Relaxed surfaces of TiHf3N4 (Cmmm)

Miller indices refer to the conventional cell with roughly a = 8.9 Å, b = 6.3 Å, c = 3.2 Å. A slab's termination, or an adsorbate's site, needn't be the most stable one. Unless it was free, the lattice is the bulk crystal's, which may come from another functional.

A (100) slab (9 Hf, 12 N and 3 Ti atoms), relaxed in r2SCAN with the first 8 atoms held:
24
Lattice="3.1645 0 0 0 6.3069 0 0 0 26.1761" pbc="T T F"
Hf 0 0 11.964
N 1.582 1.601 11.964
Ti 0 3.153 11.964
N 1.582 4.706 11.964
N 0 0 14.212
Hf 1.582 1.577 14.196
N 0 3.153 14.179
Hf 1.582 4.73 14.196
N 1.582 1.567 7.462
N 1.582 4.74 7.462
Hf 0 3.153 7.563
Ti 0 0 7.687
N 0 0 9.741
N 0 3.153 9.694
Hf 1.582 1.564 9.75
Hf 1.582 4.743 9.75
Ti 0 0 16.406
N 1.582 1.544 16.438
Hf 0 3.153 16.398
N 1.582 4.763 16.438
Hf 1.582 1.555 18.538
Hf 1.582 4.752 18.538
N 0 0 18.736
N 0 3.153 18.719

A (021) slab (15 Hf, 20 N and 5 Ti atoms), relaxed in r2SCAN:
40
Lattice="6.3154 0 0 0.0051 6.3154 0 0 0 23.9689" pbc="T T F"
N 3.157 3.154 7.447
N 6.307 3.151 7.455
N 3.156 6.304 7.455
N 6.314 6.308 7.461
Hf 1.582 1.581 7.616
Hf 4.721 1.583 7.607
Hf 1.587 4.72 7.607
Ti 4.714 4.71 7.721
N 1.584 1.583 9.748
N 4.712 1.584 9.74
Ti 3.186 3.183 9.724
N 1.587 4.711 9.74
Hf 6.289 6.284 9.75
Hf 6.298 3.156 9.759
N 4.714 4.71 9.786
Hf 3.161 6.295 9.759
N 0.004 0.004 12.006
N 3.122 0.003 11.984
Ti 1.564 1.562 11.984
Hf 4.721 1.562 11.984
N 0.005 3.122 11.984
N 3.123 3.121 11.963
Hf 1.566 4.72 11.984
Hf 4.724 4.72 11.984
N 1.543 1.542 14.221
N 4.731 1.541 14.229
Hf 6.287 3.145 14.21
Hf 3.159 3.156 14.219
N 1.545 4.729 14.229
N 4.733 4.73 14.183
Hf 3.15 6.284 14.21
Ti 6.262 6.257 14.245
Ti 4.734 4.73 16.248
Hf 1.545 1.544 16.353
Hf 4.722 1.541 16.362
Hf 1.545 4.72 16.362
N 3.134 3.132 16.508
N 6.292 3.136 16.514
N 3.141 6.289 16.514
N 6.291 6.286 16.522
